Relaxed structures from a DFT study of an ordered monolayer of the phosphonic acid C12H27O3P (R-PO(OH)2 → RPO3H* + ½ H2, R = dodecyl) on bare TiN(100)

They can include metastable forms, forms that only their symmetry keeps from distorting, and reference structures, such as a clean host or a free molecule. Many lattices were held, and may come from another functional. Learned potentials proposed many of the starting structures, and made any amorphous part.

A slab (24 C, 52 H, 28 N, 6 O, 2 P and 28 Ti atoms), relaxed in rev-vdW-DF2 with the first 28 atoms held:
140
Lattice="-5.7992 7.4561 0 -5.7992 -3.3138 0 0 0 42" pbc="T T F"
Ti -6.214 -1.243 1
N -4.142 -0.829 1
Ti -2.071 -0.414 1
N 0 0 1
N -6.628 0.828 1
Ti -4.557 1.243 1
N -2.485 1.657 1
N -9.113 2.485 1
Ti -7.042 2.9 1
N -4.971 3.314 1
Ti -2.9 3.728 1
Ti -9.527 4.556 1
N -7.456 4.971 1
Ti -5.385 5.385 1
N -6.214 -1.243 3.112
Ti -4.142 -0.829 3.112
N -2.071 -0.414 3.112
Ti 0 0 3.112
Ti -6.628 0.828 3.112
N -4.557 1.243 3.112
Ti -2.485 1.657 3.112
Ti -9.113 2.485 3.112
N -7.042 2.9 3.112
Ti -4.971 3.314 3.112
N -2.9 3.728 3.112
N -9.527 4.557 3.112
Ti -7.456 4.971 3.112
N -5.385 5.385 3.112
Ti -6.235 -1.26 5.224
N -4.142 -0.829 5.238
Ti -2.05 -0.396 5.225
N -6.628 0.826 5.244
Ti -4.537 1.263 5.216
Ti -7.043 2.9 5.235
Ti -2.92 3.727 5.238
Ti -9.545 4.535 5.217
N -7.456 4.974 5.246
Ti -5.365 5.387 5.238
N -2.487 1.66 5.262
N -9.107 2.483 5.264
N -4.978 3.316 5.258
N -5.798 7.453 5.26
Ti -4.142 -0.828 7.219
Ti -6.634 0.827 7.23
Ti -7.451 4.972 7.234
N -8.688 0.426 7.338
N -4.574 1.218 7.313
N -9.507 4.578 7.313
N -5.397 5.375 7.339
Ti -5.805 -3.296 7.39
N -6.208 -1.228 7.353
N -2.077 -0.427 7.358
Ti -2.479 1.643 7.396
Ti -9.113 2.5 7.377
N -7.044 2.899 7.369
Ti -4.972 3.295 7.365
O -2.693 1.68 9.424
O -11.372 4.167 9.407
O -9.284 2.623 9.509
O -4.844 3.136 9.468
P -3.632 2.553 10.25
P -10.539 3.19 10.23
H -5.435 4.427 10.215
H -8.759 1.315 10.36
O -5.658 5.294 10.703
O -8.64 0.458 10.897
H -4.788 0.72 11.099
H -9.352 4.868 11.349
C -4.274 1.562 11.604
C -10.015 4.063 11.718
H -6.222 -2.572 11.815
H -5.84 3.027 12.006
H -3.417 1.128 12.145
H -9.391 3.387 12.331
C -5.407 -2.829 12.517
H -6.846 0.846 12.472
C -5.24 2.281 12.556
H -5.111 -1.875 12.987
H -2.223 -0.304 13.167
C -6.202 1.308 13.242
H -5.917 5.949 13.219
H -4.66 2.844 13.308
C -5.929 6.987 13.598
H -5.634 0.483 13.71
H -8.968 1.063 13.845
H -7.426 2.962 13.929
C -1.551 -0.111 14.027
H -1.619 0.978 14.227
C -7.072 1.98 14.305
H -11.047 3.698 14.471
H -4.133 -0.861 14.617
C -8.282 1.138 14.71
H -7.955 0.102 14.93
H -7.745 5.491 15.075
C -2.074 -0.876 15.241
H -6.458 2.204 15.198
H -5.21 4.327 15.389
C -3.547 -0.573 15.511
H -3.683 0.523 15.617
H -9.27 2.762 15.747
C -9.028 1.693 15.922
H -6.173 -1.343 16.009
H -1.466 -0.626 16.132
C -4.513 4.248 16.246
H -4.283 3.168 16.354
H -9.782 5.089 16.639
C -4.138 -1.274 16.732
H -8.356 1.677 16.801
C -5.63 -0.989 16.908
H -5.792 0.108 16.943
H -7.195 4.077 16.972
H -2.468 1.604 17.392
H -5.435 5.822 17.408
C -5.211 4.742 17.513
H -3.588 -0.964 17.642
C -6.501 3.988 17.829
H -6.278 2.907 17.928
H -6.073 -2.726 18.122
C -6.242 -1.631 18.152
H -7.909 -0.26 18.339
C -1.94 1.959 18.299
H -4.515 4.661 18.371
H -9.157 3.767 18.521
H -4.601 1.203 18.76
H -7.431 5.557 18.986
H -5.711 -1.267 19.053
C -7.202 4.479 19.095
C -8.492 3.719 19.402
H -2.377 0.215 19.495
C -2.563 1.304 19.532
H -8.256 2.647 19.545
C -4.065 1.565 19.654
H -4.273 2.643 19.75
H -6.511 4.401 19.957
H -2.045 1.669 20.439
H -4.498 1.059 20.532
H -9.495 5.316 20.496
C -9.232 4.253 20.628
H -10.166 3.699 20.811
H -8.609 4.175 21.534

A slab (24 C, 52 H, 28 N, 6 O, 2 P and 28 Ti atoms), relaxed in rev-vdW-DF2 with the first 28 atoms held:
140
Lattice="-5.7992 7.4561 0 -5.7992 -3.3138 0 0 0 42" pbc="T T F"
Ti -6.214 -1.243 1
N -4.142 -0.829 1
Ti -2.071 -0.414 1
N 0 0 1
N -6.628 0.828 1
Ti -4.557 1.243 1
N -2.485 1.657 1
N -9.113 2.485 1
Ti -7.042 2.9 1
N -4.971 3.314 1
Ti -2.9 3.728 1
Ti -9.527 4.556 1
N -7.456 4.971 1
Ti -5.385 5.385 1
N -6.214 -1.243 3.112
Ti -4.142 -0.829 3.112
N -2.071 -0.414 3.112
Ti 0 0 3.112
Ti -6.628 0.828 3.112
N -4.557 1.243 3.112
Ti -2.485 1.657 3.112
Ti -9.113 2.485 3.112
N -7.042 2.9 3.112
Ti -4.971 3.314 3.112
N -2.9 3.728 3.112
N -9.527 4.557 3.112
Ti -7.456 4.971 3.112
N -5.385 5.385 3.112
Ti -6.215 -1.249 5.223
N -4.139 -0.827 5.237
Ti -2.048 -0.429 5.225
Ti -8.694 0.422 5.232
Ti -4.578 1.251 5.213
N -2.49 1.653 5.243
Ti -7.03 2.912 5.235
N -4.967 3.32 5.244
Ti -9.528 4.552 5.238
Ti -5.405 5.385 5.237
N -5.794 -3.312 5.268
N -6.634 0.829 5.257
N -9.116 2.486 5.255
N -7.461 4.967 5.27
Ti -4.144 -0.833 7.22
Ti -2.484 1.659 7.237
N -2.096 -0.404 7.327
N -4.542 1.23 7.285
Ti -9.113 2.49 7.256
N -7.053 2.901 7.332
Ti -4.966 3.298 7.324
N -5.369 5.385 7.326
Ti -5.812 -3.288 7.408
N -6.215 -1.242 7.352
N -8.695 0.414 7.362
Ti -6.635 0.811 7.369
N -9.527 4.559 7.377
Ti -7.45 4.974 7.418
O -4.977 3.072 9.437
O -0.234 -0.034 9.508
O -6.406 0.904 9.45
O -7.214 5.116 9.463
P -5.345 1.756 10.126
H -4.773 4.44 10.073
O -3.921 0.988 10.18
P -6.232 6.061 10.178
O -4.784 5.417 10.367
H -3.954 0.073 10.527
H -3.06 -1.462 11.123
H -7.928 2.599 11.463
H -7.642 0.877 11.682
C -5.849 2.069 11.84
C -6.85 6.152 11.886
C -2.558 -1.058 12.028
H -2.739 0.029 12.08
C -7.353 1.872 12.067
H -5.517 3.088 12.105
H -6.602 5.155 12.295
H -5.197 -1.733 12.425
H -5.276 1.38 12.486
H -6.252 6.883 12.455
H -9.853 2.114 13.093
C -3.191 -1.742 13.242
H -8.838 4.622 13.155
C -4.686 -1.449 13.368
H -4.836 -0.358 13.483
C -7.746 1.979 13.541
H -3.495 3.796 13.467
H -1.575 1.199 13.762
C -9.191 1.543 13.773
H -7.599 3.014 13.904
H -2.671 -1.426 14.168
H -7.068 1.351 14.152
H -11.025 4.204 14.441
C -5.354 -2.157 14.547
C -6.841 -1.832 14.691
H -5.97 5.028 14.687
H -6.969 -0.737 14.787
H -3.719 0.801 15.12
C -9.674 1.702 15.213
H -5.355 3.438 15.151
C -5.305 4.514 15.41
H -4.828 -1.882 15.483
H -9.611 2.766 15.51
H -1.557 -0.303 15.803
C -1.694 0.793 15.889
H -8.991 1.161 15.898
C -3.182 1.108 16.04
H -3.319 2.204 16.116
H -7.933 4.736 16.236
H -5.849 0.48 16.492
H -7.341 3.155 16.749
H -1.162 1.091 16.814
C -5.851 4.725 16.821
C -7.289 4.235 16.986
H -5.799 5.801 17.076
H -3.688 -0.665 17.167
C -3.821 0.431 17.251
C -5.306 0.75 17.421
H -5.435 1.843 17.541
H -5.198 4.21 17.553
H -9.939 4.475 17.78
H -7.999 0.082 17.866
H -3.276 0.732 18.168
H -9.352 2.912 18.35
C -7.86 4.482 18.382
H -5.81 -1.061 18.48
C -5.947 0.028 18.607
C -9.299 3.998 18.55
H -7.808 5.563 18.611
C -7.432 0.344 18.776
H -7.59 1.419 18.964
H -7.217 3.983 19.134
H -0.381 0.074 19.354
H -5.402 0.296 19.532
H -7.874 -0.213 19.618
C -9.875 4.29 19.936
H -5.55 5.996 19.988
H -4.043 -2.077 20.119
C -11.304 3.777 20.109
H -9.223 3.831 20.702
H -5.91 7.337 21.103
